Relaxed surfaces of OsBeSi (P3112)

Miller indices refer to the conventional cell with roughly a = 4.4 Å, c = 6.1 Å. A slab's termination, or an adsorbate's site, needn't be the most stable one. Unless it was free, the lattice is the bulk crystal's, which may come from another functional.

A (0001) slab (9 Be, 9 Os and 9 Si atoms), relaxed in r2SCAN:
27
Lattice="4.3586 0 0 -2.1793 3.7747 0 0 0 30.9012" pbc="T T F"
Si 3.252 0.624 7.12
Be -1.048 3.166 7.175
Os 1.084 1.882 7.274
Be -0.012 1.27 9.229
Si 2.188 2.58 9.239
Os 0.006 3.772 9.294
Si 1.034 0.596 11.32
Os -1.087 1.884 11.34
Be 1.082 3.13 11.32
Si 3.323 0.589 13.383
Os 1.088 1.881 13.395
Be -1.079 3.134 13.386
Be 0 1.262 15.451
Si 2.179 2.574 15.451
Os 0 3.766 15.451
Si 1.036 0.589 17.518
Os 3.271 1.881 17.506
Be 1.079 3.134 17.515
Si 3.325 0.596 19.582
Os 1.087 1.884 19.562
Be -1.082 3.13 19.581
Os -0.006 3.772 21.607
Be 0.012 1.27 21.673
Si 2.17 2.58 21.663
Os -1.084 1.882 23.627
Be 1.048 3.166 23.726
Si 1.106 0.624 23.781

A (2-1-11) slab (15 Be, 15 Os and 15 Si atoms), relaxed in r2SCAN:
45
Lattice="7.5493 0 0 3.7747 6.5676 0 0 0 23.3843" pbc="T T F"
Si 4.359 6.23 7.27
Be 6.978 6.226 7.316
Os 9.469 6.155 7.408
Si 6.243 3.983 7.523
Be 8.863 3.847 7.552
Os 3.759 3.89 7.673
Si 4.38 1.548 7.769
Be 6.915 1.526 8.001
Os 1.926 1.555 7.986
Os 5.661 5.464 9.343
Si 8.159 5.475 9.257
Be 10.685 5.497 9.307
Be 5.025 3.129 9.542
Si 2.581 3.17 9.649
Os 7.518 3.167 9.614
Be 3.162 0.872 9.925
Si 0.614 0.856 10.019
Os 5.658 0.871 10.008
Os 9.43 4.747 11.336
Si 4.376 4.764 11.313
Be 6.91 4.757 11.359
Os 3.753 2.45 11.692
Si 6.332 2.45 11.692
Be 8.799 2.45 11.692
Be 6.91 0.143 12.025
Os 1.881 0.153 12.048
Si 4.376 0.136 12.072
Os 5.658 4.029 13.376
Si 8.163 4.044 13.366
Be 3.162 4.028 13.46
Si 2.581 1.73 13.735
Os 7.518 1.733 13.77
Be 5.025 1.771 13.842
Os 9.436 6.004 14.042
Si 4.385 5.992 14.127
Be 6.91 5.97 14.077
Os 1.926 3.345 15.399
Be 6.915 3.374 15.384
Si 4.38 3.352 15.615
Os 3.759 1.01 15.711
Be 1.314 1.053 15.832
Si 6.243 0.917 15.861
Os 5.694 5.313 15.976
Be 3.203 5.242 16.069
Si 8.134 5.238 16.114

A (11-21) slab (15 Be, 15 Os and 15 Si atoms), relaxed in r2SCAN:
45
Lattice="7.5493 0 0 -3.7747 6.5676 0 0 0 23.2923" pbc="T T F"
Si 4.261 2.194 7.283
Be -0.701 2.439 7.263
Os 1.898 2.387 7.339
Si 2.478 4.688 7.545
Be -2.232 4.7 7.639
Be 3.027 0.267 7.65
Os 0.067 4.654 7.681
Si 0.534 0.497 7.828
Os 5.623 0.394 7.921
Be 3.127 3.06 9.236
Si 0.592 3.038 9.327
Os 5.652 3.035 9.262
Os 3.827 5.356 9.539
Si -1.146 5.373 9.589
Be 1.309 5.351 9.624
Si 4.354 1.076 9.869
Be 6.896 1.064 9.914
Os 1.88 1.09 9.983
Be -0.642 3.764 11.304
Os 1.908 3.762 11.299
Si 4.375 3.774 11.339
Be -2.466 6.066 11.646
Os 0.03 6.066 11.646
Si 2.622 6.066 11.646
Si 0.601 1.79 11.953
Be 3.133 1.799 11.988
Os 5.683 1.801 11.993
Os -1.895 4.474 13.309
Si 0.579 4.488 13.424
Be 3.121 4.5 13.378
Si 2.628 0.191 13.704
Be 5.083 0.213 13.668
Os 0.052 0.208 13.753
Os 1.878 2.529 14.03
Si 4.366 2.526 13.966
Be -0.647 2.504 14.056
Os 1.848 5.17 15.371
Si 4.309 5.067 15.464
Os 3.842 0.91 15.611
Be -0.748 5.297 15.642
Be 1.542 0.864 15.653
Si 6.253 0.876 15.747
Be 3.073 3.124 16.029
Os 5.673 3.177 15.953
Si 0.486 3.37 16.01

A (10-11) slab (12 Be, 12 Os and 12 Si atoms), relaxed in r2SCAN with the first 14 atoms held:
36
Lattice="4.3586 0 0 2.1793 7.2548 0 0 0 27.2942" pbc="T T F"
Be 3.279 1.233 11.488
Os 5.45 6.073 11.482
Os 4.359 3.326 12.022
Os 1.088 0.582 12.557
Si 3.218 5.403 12.583
Si 2.179 2.703 13.045
Be 5.438 4.76 13.637
Si 5.499 7.166 13.657
Be 4.359 2.023 14.16
Os 3.271 4.109 14.706
Be 3.279 6.524 14.711
Os 2.179 1.362 15.246
Si 1.039 3.439 15.806
Os 5.446 5.873 15.78
Be 3.166 1.136 7.457
Be 4.325 6.108 7.909
Be 1.209 3.183 8.336
Os 1.075 0.795 8.383
Os 2.209 5.31 8.858
Os 3.257 2.561 9.341
Si 3.262 0.094 9.396
Si 4.387 4.649 9.694
Be 3.298 6.73 10.406
Si 1.153 1.91 10.451
Be 2.183 4.02 10.912
Si 4.352 0.733 16.299
Be 3.267 2.822 16.853
Si 3.324 5.224 16.893
Be 2.16 0.098 17.359
Os 1.102 2.192 17.893
Be 5.488 4.586 17.88
Os 2.139 6.666 18.489
Si 3.267 1.502 18.925
Os 3.328 3.914 18.998
Si 4.301 6.111 19.384
Si 1.144 3.528 19.962
